Relaxed structures: GaAs0.75Sb0.25/In0.5Ga0.5As0.125P0.875 on GaAs(001)

Each layer is strained to the substrate's lattice, and an alloy is one quasirandom cell.

A superlattice of the two layers (As21Ga34In14P21Sb6), relaxed in r2SCAN:
96
Lattice="7.9917 0 0 0 7.9917 0 0 0 34.754" pbc="T T T"
Ga 0.067 3.986 0.687
Ga 0.01 0.007 0.794
Ga 3.913 4.019 0.778
Ga 3.983 7.972 0.856
As 1.972 0.014 2.231
As 1.958 3.975 2.204
As 6.018 0.004 2.25
Sb 6.019 4.009 2.259
Ga 1.918 5.987 3.576
Ga 1.987 1.997 3.656
Ga 6.107 6.097 3.745
Ga 5.999 1.915 3.778
As 0.045 1.982 5.141
As 3.946 1.979 5.134
Sb 3.954 6.003 5.146
As 0.076 6.009 5.154
Ga 0.105 0.005 6.571
Ga 3.903 3.898 6.627
Ga 0.083 3.99 6.551
Ga 3.884 0.09 6.651
As 1.973 0.017 8.107
Sb 6.009 0.014 8.111
As 1.976 3.979 8.096
Sb 6.007 3.98 8.111
Ga 1.979 1.987 9.526
Ga 1.993 6.005 9.509
Ga 6.008 1.999 9.731
Ga 5.993 5.991 9.709
As 0.061 1.99 11.025
As 3.936 1.982 11.01
As 0.055 6.006 11.031
As 3.936 6.011 11.016
Ga 0.111 3.981 12.405
Ga 3.88 3.994 12.386
Ga 0.029 0.022 12.454
Ga 3.97 0.004 12.463
As 1.991 0.016 13.891
As 6.005 0.039 13.854
As 2.004 3.97 13.914
Sb 5.984 3.973 13.868
Ga 1.948 6.001 15.261
Ga 6.077 6.096 15.302
Ga 5.97 1.913 15.434
Ga 2.015 1.975 15.358
As 0.024 6.004 16.715
As 0.023 1.997 16.757
Sb 4.002 6.06 16.812
As 3.967 1.911 16.855
Ga 4 0.055 18.423
In 0.023 4.018 18.383
In 0.001 7.982 18.372
In 3.984 3.926 18.492
P 5.901 0.021 19.787
P 6.03 3.977 19.926
As 2.091 7.926 19.907
P 1.974 4.084 20.006
In 2 2.014 21.441
In 5.98 1.953 21.402
Ga 2.035 5.991 21.39
In 5.958 6.035 21.361
P 0.102 6.098 22.744
P 3.894 5.989 22.849
P 7.978 1.895 22.918
P 3.999 2.007 22.96
In 0.029 4.046 24.237
Ga 3.964 4.022 24.213
Ga 0.043 7.942 24.216
Ga 3.964 7.969 24.195
P 5.986 7.891 25.458
P 5.871 4.097 25.565
P 2.017 7.989 25.57
P 2.12 3.989 25.676
In 5.961 1.97 26.936
Ga 2.078 6.024 26.912
Ga 5.904 6.025 26.885
Ga 2.045 1.958 26.951
As 7.979 5.983 28.169
P 0.111 2.015 28.284
P 4.001 6.093 28.297
P 3.897 1.896 28.413
In 7.978 0.003 29.773
In 0.052 4.003 29.827
In 3.957 4.034 29.787
Ga 4 7.951 29.755
P 5.882 7.989 31.163
P 5.987 3.988 31.258
As 2.095 7.87 31.265
P 2.017 4.112 31.402
In 5.945 1.969 32.736
In 5.972 6.012 32.739
In 2.037 1.988 32.754
Ga 2.014 5.997 32.81
P 7.988 1.963 34.212
P 0.083 6.024 34.182
P 3.907 6.011 34.23
P 3.992 1.982 34.324
